Relaxed structures: Fm-3m Li2Se(110) on F-43m ScNiSb(110)

1 cell of Li2Se(110) on 1 of ScNiSb(110), with [1-10] along [1-10]; the film is strained by +1.9% and +1.9% in the plane and −0.7% along its normal. The learned potential PET-MAD placed the film on the substrate, for up to three pairs of terminations. DFT then relaxed up to 6 Å on each side of the interface, with the rest of the substrate held and the rest of the film rigid, and the same atoms of each slab alone.

The interface (18 Li, 11 Ni, 11 Sb, 11 Sc and 9 Se atoms), relaxed in r2SCAN+rVV10:
60
Lattice="4.2891 0 0 0 6.0657 0 0 0 53.76" pbc="T T F"
Sb 0 3.015 6.68
Sc 0.001 6.031 6.883
Ni 2.144 4.454 6.983
Sc 2.147 3.027 8.933
Sb 2.144 0.01 8.962
Ni 0 1.508 8.977
Sc 0.002 0.001 11.098
Sb 4.288 3.034 11.096
Ni 2.144 4.547 11.098
Sb 2.145 0 13.224
Ni 0 1.516 13.224
Sc 2.145 3.033 13.224
Sc 0 0 15.368
Sb 0 3.033 15.368
Ni 2.145 4.549 15.368
Sb 2.145 0 17.513
Ni 0 1.516 17.513
Sc 2.145 3.033 17.513
Sc 0 0 19.657
Sb 0 3.033 19.657
Ni 2.145 4.549 19.657
Sb 2.145 0 21.802
Ni 0 1.516 21.802
Sc 2.145 3.033 21.802
Sb 0 3.027 23.942
Ni 2.145 4.549 23.941
Sc 0 6.054 23.931
Sb 2.145 0.006 26.062
Ni 0 1.478 26.057
Sc 2.144 3.048 26.106
Sc 0.004 6.031 28.134
Sb 4.288 2.972 28.239
Ni 2.148 4.551 28.153
Se 2.072 5.92 30.36
Li 4.197 1.503 30.596
Li 4.204 4.352 30.564
Li 2.061 4.415 32.539
Li 2.06 1.388 32.562
Se 4.205 2.903 32.639
Li 4.205 1.367 34.693
Li 4.205 4.432 34.691
Se 2.06 5.931 34.653
Li 2.061 1.387 36.77
Se 4.205 2.899 36.77
Li 2.059 4.412 36.769
Li 4.204 1.379 38.861
Li 4.206 4.42 38.861
Se 2.06 5.932 38.861
Li 2.061 1.387 40.953
Se 4.205 2.899 40.952
Li 2.059 4.412 40.952
Li 4.207 1.372 43.029
Li 4.207 4.429 43.031
Se 2.062 5.932 43.014
Li 2.064 1.372 45.112
Li 2.059 4.427 45.112
Se 4.208 2.899 45.156
Li 4.208 1.198 47.061
Li 4.21 4.6 47.065
Se 2.066 5.931 47.166

The strained slab of Fm-3m Li2Se(110) alone (18 Li and 9 Se atoms), relaxed in r2SCAN+rVV10:
27
Lattice="4.2891 0 0 0 6.0657 0 0 0 30.24" pbc="T T F"
Se 2.067 5.924 6.815
Li 4.209 1.191 6.92
Li 4.211 4.593 6.916
Se 4.207 2.892 8.826
Li 2.065 1.365 8.869
Li 2.062 4.42 8.87
Li 4.207 4.42 10.95
Li 4.206 1.365 10.951
Se 2.062 5.925 10.967
Li 2.061 1.379 13.029
Se 4.205 2.892 13.029
Li 2.06 4.404 13.028
Li 4.204 1.371 15.119
Li 4.206 4.412 15.12
Se 2.061 5.924 15.12
Li 2.061 1.379 17.212
Se 4.205 2.892 17.211
Li 2.06 4.404 17.211
Li 4.207 1.364 19.288
Li 4.207 4.421 19.29
Se 2.062 5.924 19.273
Li 2.064 1.364 21.371
Se 4.208 2.891 21.415
Li 2.06 4.419 21.371
Li 4.209 1.19 23.32
Li 4.21 4.592 23.324
Se 2.066 5.923 23.425
